Relaxed point defects in Zr4Ta9C11 (P-1)

Each is one defect in a periodic cell, named by the atoms that it adds and removes. Nearby atoms may have rearranged, and its site needn't be the most stable one. Unless it was free, the lattice is the bulk crystal's, which may come from another functional.

Cu in place of one Zr atom (C44CuTa36Zr15), relaxed in r2SCAN:
96
Lattice="-1.7846 10.9622 -0.0008 -5.5107 1.8537 -9.9204 -11.9432 5.4239 0.0053" pbc="T T T"
C -11.932 7.309 -9.915
Ta -11.886 14.863 -9.658
Ta -16.515 9.353 -9.624
Ta -11.001 9.384 -9.645
Ta -17.417 14.839 -9.644
C -9.16 5.852 -9.136
C -15.58 11.307 -9.124
C -10.059 11.333 -9.127
C -16.476 16.795 -9.111
Zr -13.715 7.917 -8.77
Zr -8.187 7.945 -8.812
Zr -14.6 13.398 -8.807
Zr -9.079 13.427 -8.805
C -6.388 4.544 -8.392
C -12.817 9.994 -8.382
C -7.289 10.029 -8.394
C -13.706 15.483 -8.39
Ta -10.958 6.383 -8.036
Ta -5.449 6.424 -8.019
Ta -11.877 11.877 -8.018
Ta -6.347 11.895 -7.999
Ta -8.185 5.264 -7.224
Ta -14.6 10.714 -7.204
Ta -9.093 10.746 -7.217
Ta -15.508 16.241 -7.202
C -12.796 7.121 -6.865
C -7.274 7.142 -6.868
C -13.695 12.602 -6.866
C -8.159 12.628 -6.867
Ta -5.582 3.708 -6.452
Ta -6.51 9.179 -6.469
Ta -12.909 14.678 -6.467
Ta -12.046 9.171 -6.446
C -5.499 11.2 -6.175
C -10.111 5.702 -6.149
C -4.576 5.71 -6.144
C -11.009 11.184 -6.14
Zr -9.173 7.783 -5.649
Zr -15.579 13.244 -5.641
Zr -10.05 13.271 -5.645
Cu -14.632 7.885 -5.54
C -7.272 4.356 -5.363
C -13.705 9.809 -5.363
C -8.18 9.833 -5.36
C -14.597 15.31 -5.357
Ta -6.412 6.382 -4.956
Ta -7.299 11.882 -4.968
Ta -11.976 6.393 -4.948
Ta -12.82 11.882 -4.948
C -4.645 2.923 -4.587
C -11.08 8.395 -4.561
C -5.538 8.432 -4.561
C -11.964 13.881 -4.561
Zr -9.194 4.966 -4.274
Zr -3.651 4.954 -4.284
Zr -10.088 10.445 -4.266
Zr -4.563 10.534 -4.316
C -13.742 7.026 -3.764
C -8.238 7.052 -3.775
C -14.654 12.503 -3.776
C -9.121 12.532 -3.775
Ta -12.768 9.027 -3.466
Ta -7.225 9.059 -3.457
Ta -6.35 3.579 -3.433
Ta -13.647 14.521 -3.445
C -11.082 5.61 -3.051
C -5.546 5.63 -3.056
C -11.973 11.087 -3.052
C -6.433 11.122 -3.067
Ta -3.711 2.043 -2.735
Ta -10.156 7.487 -2.695
Ta -4.627 7.517 -2.707
Ta -11.036 12.974 -2.69
Ta -12.881 6.335 -1.871
Ta -7.36 6.353 -1.891
Ta -13.779 11.813 -1.9
Ta -8.247 11.843 -1.902
C -5.528 2.758 -1.541
C -11.951 8.207 -1.52
C -6.426 8.238 -1.53
C -12.843 13.692 -1.524
Zr -10.163 4.812 -1.102
Zr -4.635 4.837 -1.119
Zr -11.05 10.289 -1.112
Zr -5.53 10.321 -1.117
C -2.758 1.451 -0.806
C -9.18 6.902 -0.786
C -3.657 6.933 -0.796
C -10.071 12.384 -0.788
Ta -7.353 3.376 -0.264
Ta -1.819 3.397 -0.274
Ta -8.241 8.847 -0.271
Ta -2.717 8.88 -0.273
C -0.003 0 -0.002
C -12.83 10.903 0.004
C -7.308 10.931 -0.002

Cu in place of one Ta atom (C44CuTa35Zr16), relaxed in r2SCAN:
96
Lattice="-1.7846 10.9622 -0.0008 -5.5107 1.8537 -9.9204 -11.9432 5.4239 0.0053" pbc="T T T"
C -12.825 12.771 -9.902
C -7.296 12.809 -9.918
Ta -10.949 9.373 -9.685
Ta -16.514 9.38 -9.644
Ta -17.413 14.838 -9.642
Ta -11.898 14.872 -9.645
C -9.166 5.851 -9.126
C -15.595 11.288 -9.15
C -10.056 11.333 -9.126
C -16.472 16.787 -9.12
Zr -13.693 7.933 -8.8
Zr -8.185 7.947 -8.81
Zr -14.6 13.359 -8.779
Zr -9.082 13.423 -8.805
C -6.391 4.542 -8.387
C -12.762 9.97 -8.411
C -7.285 10.028 -8.392
C -13.705 15.475 -8.386
Ta -10.983 6.408 -8.024
Ta -5.461 6.424 -8.015
Ta -11.917 11.84 -8.011
Ta -6.348 11.924 -8.02
Ta -8.197 5.276 -7.218
Ta -9.088 10.744 -7.224
Cu -14.769 10.823 -7.25
Ta -15.5 16.21 -7.22
C -12.8 7.133 -6.861
C -7.271 7.154 -6.866
C -8.173 12.628 -6.867
C -13.625 12.671 -6.852
Ta -5.605 3.762 -6.458
Ta -6.489 9.212 -6.472
Ta -12.902 14.704 -6.46
Ta -12.025 9.198 -6.446
C -10.112 5.723 -6.138
C -4.645 5.729 -6.136
C -11.007 11.183 -6.143
C -5.475 11.218 -6.144
Zr -15.575 13.215 -5.672
Zr -14.672 7.787 -5.64
Zr -9.169 7.8 -5.648
Zr -10.055 13.273 -5.643
C -7.289 4.361 -5.353
C -8.172 9.844 -5.361
C -14.589 15.297 -5.356
C -13.669 9.793 -5.326
Ta -12.842 11.832 -5.002
Ta -7.303 11.875 -4.962
Ta -11.946 6.379 -4.944
Ta -6.455 6.411 -4.923
C -4.648 2.948 -4.569
C -5.537 8.42 -4.569
C -11.959 13.88 -4.561
C -11.063 8.392 -4.545
Zr -9.191 4.972 -4.262
Zr -3.656 5 -4.31
Zr -10.082 10.448 -4.263
Zr -4.555 10.476 -4.272
C -13.758 7.018 -3.768
C -8.239 7.054 -3.772
C -14.646 12.494 -3.797
C -9.123 12.534 -3.775
Ta -13.645 14.505 -3.461
Ta -6.334 3.568 -3.448
Ta -12.729 9.016 -3.404
Ta -7.225 9.065 -3.44
C -5.542 5.631 -3.06
C -11.967 11.084 -3.053
C -11.074 5.603 -3.042
C -6.439 11.113 -3.05
Ta -3.728 2.03 -2.699
Ta -10.136 7.484 -2.692
Ta -4.614 7.513 -2.721
Ta -11.049 12.967 -2.702
Ta -12.879 6.329 -1.884
Ta -7.357 6.359 -1.886
Ta -13.776 11.811 -1.909
Ta -8.252 11.836 -1.896
C -5.533 2.753 -1.529
C -11.945 8.204 -1.512
C -6.416 8.237 -1.53
C -12.843 13.69 -1.529
Zr -10.159 4.806 -1.106
Zr -4.628 4.828 -1.126
Zr -11.058 10.305 -1.122
Zr -5.532 10.318 -1.102
C -2.767 1.449 -0.787
C -9.179 6.901 -0.777
C -3.639 6.919 -0.81
C -10.07 12.385 -0.783
Ta -7.347 3.362 -0.268
Ta -1.827 3.398 -0.266
Ta -2.701 8.873 -0.279
Ta -8.24 8.846 -0.243
C -6.414 5.449 -0.007
C -12.831 10.908 0.003

Cu in place of one C atom (C43CuTa36Zr16), relaxed in r2SCAN:
96
Lattice="-1.7846 10.9622 -0.0008 -5.5107 1.8537 -9.9204 -11.9432 5.4239 0.0053" pbc="T T T"
Ta -16.516 9.376 -9.62
Ta -10.986 9.392 -9.645
Ta -17.411 14.846 -9.637
Ta -11.89 14.865 -9.641
C -9.169 5.849 -9.124
C -15.572 11.312 -9.139
C -10.048 11.331 -9.139
C -16.473 16.793 -9.117
Zr -13.703 7.924 -8.806
Zr -8.211 7.953 -8.808
Zr -14.603 13.395 -8.796
Zr -9.091 13.422 -8.821
C -6.408 4.555 -8.412
C -12.763 10.009 -8.415
C -7.288 10.029 -8.394
C -13.704 15.485 -8.389
Ta -5.532 6.514 -8.165
Ta -10.985 6.401 -8.02
Ta -11.845 11.903 -8.032
Ta -6.354 11.916 -8.025
Ta -14.463 10.701 -7.283
Ta -8.181 5.269 -7.212
Ta -9.086 10.732 -7.228
Ta -15.511 16.211 -7.219
C -12.794 7.125 -6.86
C -7.289 7.159 -6.868
C -13.663 12.615 -6.868
C -8.192 12.607 -6.867
Ta -5.661 3.602 -6.492
Ta -11.981 9.174 -6.468
Ta -6.477 9.192 -6.473
Ta -12.887 14.679 -6.471
Cu -4.568 5.708 -6.161
C -10.116 5.712 -6.14
C -10.996 11.185 -6.142
C -5.48 11.219 -6.14
Zr -14.697 7.79 -5.662
Zr -9.174 7.795 -5.657
Zr -15.533 13.339 -5.609
Zr -10.076 13.263 -5.646
C -7.299 4.352 -5.351
C -13.671 9.818 -5.354
C -8.171 9.838 -5.359
C -14.573 15.31 -5.342
Ta -11.939 6.374 -4.953
Ta -12.826 11.85 -4.952
Ta -7.309 11.858 -4.954
Ta -6.523 6.429 -4.864
C -4.654 2.938 -4.557
C -11.061 8.395 -4.552
C -5.544 8.432 -4.551
C -11.957 13.881 -4.546
Zr -9.202 4.965 -4.257
Zr -10.079 10.447 -4.268
Zr -4.558 10.5 -4.261
Zr -3.574 4.951 -4.118
C -13.755 7.028 -3.777
C -8.251 7.063 -3.76
C -14.63 12.522 -3.757
C -9.126 12.531 -3.773
Ta -6.333 3.586 -3.459
Ta -12.745 9.026 -3.446
Ta -7.229 9.074 -3.443
Ta -13.633 14.518 -3.422
C -6.443 11.119 -3.053
C -11.075 5.613 -3.041
C -5.551 5.631 -3.036
C -11.958 11.09 -3.049
Ta -3.727 2.035 -2.691
Ta -10.149 7.492 -2.689
Ta -4.62 7.513 -2.706
Ta -11.041 12.973 -2.69
Ta -12.877 6.324 -1.887
Ta -7.359 6.356 -1.877
Ta -13.761 11.811 -1.876
Ta -8.248 11.842 -1.896
C -5.538 2.758 -1.523
C -11.95 8.207 -1.517
C -6.418 8.239 -1.528
C -12.835 13.698 -1.522
Zr -10.157 4.817 -1.1
Zr -4.638 4.838 -1.102
Zr -11.033 10.288 -1.133
Zr -5.519 10.322 -1.118
C -2.765 1.445 -0.795
C -9.183 6.911 -0.782
C -3.651 6.937 -0.796
C -10.068 12.39 -0.79
Ta -7.347 3.365 -0.267
Ta -1.845 3.384 -0.288
Ta -8.237 8.864 -0.294
Ta -2.709 8.879 -0.28
C -11.943 5.424 0.002
C -6.418 5.451 0.001
C -0.904 5.473 -0.025
C -7.303 10.939 -0.002
